Relaxed crystal structures

Na3MoO4F (Pnma), relaxed in r2SCAN+rVV10:
{"group": "Pnma", "cell": {"a": 5.47, "b": 7.442, "c": 12.759}, "sites": [["Na", "4c", 0.2259, 0.25, 0.1071], ["Na", "8d", 0.2266, 0.539, 0.8208], ["Mo", "4c", 0.2052, 0.25, 0.5846], ["O", "4c", 0.3189, 0.25, 0.4552], ["O", "4c", 0.38, 0.25, 0.9192], ["O", "8d", 0.1907, 0.5565, 0.1509], ["F", "4c", 0.0037, 0.25, 0.2674]]}

MoO2F2 (P63), relaxed in r2SCAN+rVV10:
{"group": "P6_3", "cell": {"a": 12.119, "c": 3.813}, "sites": [["Mo", "6c", 0.3057, 0.8487, 0.29], ["O", "6c", 0.3974, 0.0059, 0.2578], ["O", "6c", 0.2958, 0.8205, 0.7425], ["F", "6c", 0.1458, 0.8265, 0.2204], ["F", "6c", 0.1955, 0.6335, 0.2279]]}

LiVMoO6 (Cm), relaxed in r2SCAN+rVV10:
{"group": "Cm", "cell": {"a": 9.28, "b": 3.62, "c": 6.588, "beta": 112.2}, "sites": [["Li", "2a", 0, 0, 0], ["V", "2a", 0.2091, 0, 0.6855], ["Mo", "2a", 0.8357, 0, 0.3775], ["O", "2a", 0.0434, 0, 0.7289], ["O", "2a", 0.9974, 0, 0.3058], ["O", "2a", 0.3507, 0, 0.9226], ["O", "2a", 0.681, 0, 0.134], ["O", "2a", 0.3326, 0, 0.4687], ["O", "2a", 0.7157, 0, 0.5969]]}

MgMoTeO6 (P21212), relaxed in r2SCAN+rVV10:
{"group": "P2_12_12", "cell": {"a": 5.019, "b": 5.255, "c": 8.816}, "sites": [["Mg", "2a", 0, 0, 0.0317], ["Te", "2b", 0, 0.5, 0.2465], ["Mo", "2b", 0, 0.5, 0.6889], ["O", "4c", 0.7767, 0.329, 0.1065], ["O", "4c", 0.2346, 0.1733, 0.2067], ["O", "4c", 0.6492, 0.2169, 0.4279]]}

Mo3O4F4 (P3m1), relaxed in r2SCAN+rVV10:
{"group": "P3m1", "cell": {"a": 5.841, "c": 4.782}, "sites": [["Mo", "3d", 0.1398, 0.8602, 0.5], ["O", "1a", 0, 0, 0.7968], ["O", "3d", 0.8394, 0.1606, 0.2669], ["F", "1b", "1/3", "2/3", 0.2862], ["F", "3d", 0.485, 0.515, 0.7234]]}

MoO2F (P4/mmm), relaxed in r2SCAN+rVV10:
{"group": "P4/mmm", "cell": {"a": 3.763, "c": 4.029}, "sites": [["Mo", "1a", 0, 0, 0], ["O", "2f", 0, 0.5, 0], ["F", "1b", 0, 0, 0.5]]}

VMoO5 (Pmn21), relaxed in r2SCAN+rVV10:
{"group": "Pmn2_1", "cell": {"a": 3.73, "b": 4.042, "c": 11.894}, "sites": [["Mo", "2a", 0, 0.8953, 0.1], ["V", "2a", 0, 0.8959, 0.4002], ["O", "2a", 0, 0.4752, 0.1019], ["O", "2a", 0, 0.5015, 0.4017], ["O", "2a", 0, -0.0196, 0.2501], ["O", "2a", 0, 0.0061, 0.9343], ["O", "2a", 0, 0.0056, 0.5691]]}

Mg3Mo2O8F2 (R-3m), relaxed in r2SCAN+rVV10:
{"group": "R-3m", "cell": {"a": 5.99, "c": 21.636}, "sites": [["Mg", "9e", 0.5, 0, 0], ["Mo", "6c", 0, 0, 0.0828], ["O", "6c", 0, 0, 0.1608], ["O", "18h", 0.8373, 0.1627, 0.0531], ["F", "6c", 0, 0, 0.3757]]}

TiMoO4F2 (Pm), relaxed in r2SCAN+rVV10:
{"group": "Pm", "cell": {"a": 3.916, "b": 3.677, "c": 6.896, "beta": 105.27}, "sites": [["Mo", "1a", 0.178, 0, 0.203], ["O", "1a", 0.2417, 0, 0.4523], ["O", "1a", 0.6051, 0, 0.1735], ["O", "1b", 0.0627, 0.5, 0.1206], ["Ti", "1b", 0.8915, 0.5, 0.7954], ["F", "1b", 0.78, 0.5, 0.5318], ["F", "1b", 0.4071, 0.5, 0.8089], ["O", "1a", 0.939, 0, 0.8596]]}

VMoO5F (Pm), relaxed in r2SCAN+rVV10:
{"group": "Pm", "cell": {"a": 3.861, "b": 3.586, "c": 7.14, "beta": 104.37}, "sites": [["Mo", "1a", 0.178, 0, 0.203], ["O", "1a", 0.2485, 0, 0.4438], ["O", "1a", 0.6114, 0, 0.1692], ["O", "1b", 0.0638, 0.5, 0.1198], ["V", "1b", 0.9025, 0.5, 0.7831], ["O", "1b", 0.8035, 0.5, 0.5587], ["F", "1b", 0.4284, 0.5, 0.8198], ["O", "1a", 0.9521, 0, 0.8524]]}

VMoO5F (P1), relaxed in r2SCAN+rVV10:
{"group": "P1", "cell": {"a": 3.849, "b": 3.603, "c": 7.131, "alpha": 90.71, "beta": 104.42, "gamma": 90}, "sites": [["Mo", "1a", 0.178, 0, 0.203], ["O", "1a", 0.2509, 0.0064, 0.4442], ["O", "1a", 0.6125, -0.0019, 0.1681], ["O", "1a", 0.067, 0.4974, 0.1205], ["V", "1a", 0.9077, 0.5153, 0.783], ["O", "1a", 0.8055, 0.51, 0.558], ["F", "1a", 0.4308, 0.4822, 0.8202], ["O", "1a", 0.953, 0.9909, 0.852]]}

NbMoO5F (Pm), relaxed in r2SCAN+rVV10:
{"group": "Pm", "cell": {"a": 3.949, "b": 3.753, "c": 6.963, "beta": 105.15}, "sites": [["Mo", "1a", 0.178, 0, 0.203], ["O", "1a", 0.2378, 0, 0.4497], ["O", "1a", 0.6014, 0, 0.176], ["O", "1b", 0.0633, 0.5, 0.1258], ["Nb", "1b", 0.8359, 0.5, 0.7938], ["F", "1b", 0.7688, 0.5, 0.5185], ["O", "1b", 0.3918, 0.5, 0.8042], ["O", "1a", 0.9357, 0, 0.8704]]}

MoO2F2 (Pmn21), no spin, relaxed in r2SCAN+rVV10:
{"group": "Pmn2_1", "cell": {"a": 11.772, "b": 8.801, "c": 8.767}, "sites": [["Mo", "2a", 0, 0.992, 0.982], ["Mo", "2a", 0, 0.1922, 0.383], ["Mo", "2a", 0, 0.3922, 0.7838], ["Mo", "2a", 0, 0.5929, 0.1834], ["Mo", "2a", 0, 0.7915, 0.5836], ["O", "2a", 0, 0.9249, 0.7981], ["O", "2a", 0, 0.1258, 0.1988], ["O", "2a", 0, 0.3254, 0.5997], ["O", "2a", 0, 0.5252, 0.9998], ["O", "2a", 0, 0.7262, 0.3989], ["O", "2a", 0, 0.8291, 0.0892], ["O", "2a", 0, 0.0286, 0.4893], ["O", "2a", 0, 0.2284, 0.8901], ["O", "2a", 0, 0.4297, 0.2908], ["O", "2a", 0, 0.6273, 0.689], ["F", "4b", 0.1506, 0.0457, -0.0012], ["F", "4b", 0.1509, 0.2459, 0.4008], ["F", "4b", 0.1499, 0.448, 0.8036], ["F", "4b", 0.1501, 0.6491, 0.1991], ["F", "4b", 0.1504, 0.8448, 0.6031]]}

TiMoO4F2 (P21/m), relaxed in r2SCAN+rVV10:
{"group": "P2_1/m", "cell": {"a": 7.85, "b": 3.677, "c": 6.873, "beta": 105.39}, "sites": [["Mo", "2e", 0.8355, 0.25, 0.2047], ["O", "2e", 0.8597, 0.25, 0.4539], ["O", "2e", 0.0527, 0.25, 0.186], ["O", "2e", 0.7774, 0.75, 0.1292], ["Ti", "2e", 0.3158, 0.25, 0.2022], ["F", "2e", 0.3712, 0.25, 0.4666], ["F", "2e", 0.5488, 0.25, 0.1784], ["O", "2e", 0.2856, 0.75, 0.1302]]}

TiMoO4F2 (P1), relaxed in r2SCAN+rVV10:
{"group": "P1", "cell": {"a": 5.348, "b": 5.305, "c": 5.401, "alpha": 56.64, "beta": 56.51, "gamma": 58.48}, "sites": [["Mo", "1a", 0.008, 0.008, 0.048], ["Ti", "1a", 0.5162, 0.513, 0.4922], ["O", "1a", 0.7426, 0.1468, 0.3661], ["O", "1a", 0.3365, 0.7544, 0.158], ["O", "1a", 0.1352, 0.34, 0.7477], ["O", "1a", 0.8272, 0.6744, 0.2341], ["F", "1a", 0.2328, 0.85, 0.6568], ["F", "1a", 0.6267, 0.2624, 0.8602]]}

TiMoO4F2 (Pc), relaxed in r2SCAN+rVV10:
{"group": "Pc", "cell": {"a": 7.469, "b": 5.09, "c": 5.313, "beta": 86.36}, "sites": [["Mo", "2a", 0.025, 0.7507, 0.04], ["Ti", "2a", 0.5155, 0.7755, -0.0298], ["O", "2a", 0.9475, 0.9515, 0.2931], ["O", "2a", 0.0451, 0.4457, 0.1919], ["O", "2a", 0.249, 0.8459, -0.003], ["O", "2a", 0.5542, 0.0448, 0.1867], ["F", "2a", 0.7556, 0.641, -0.0129], ["F", "2a", 0.455, 0.5441, 0.2819]]}
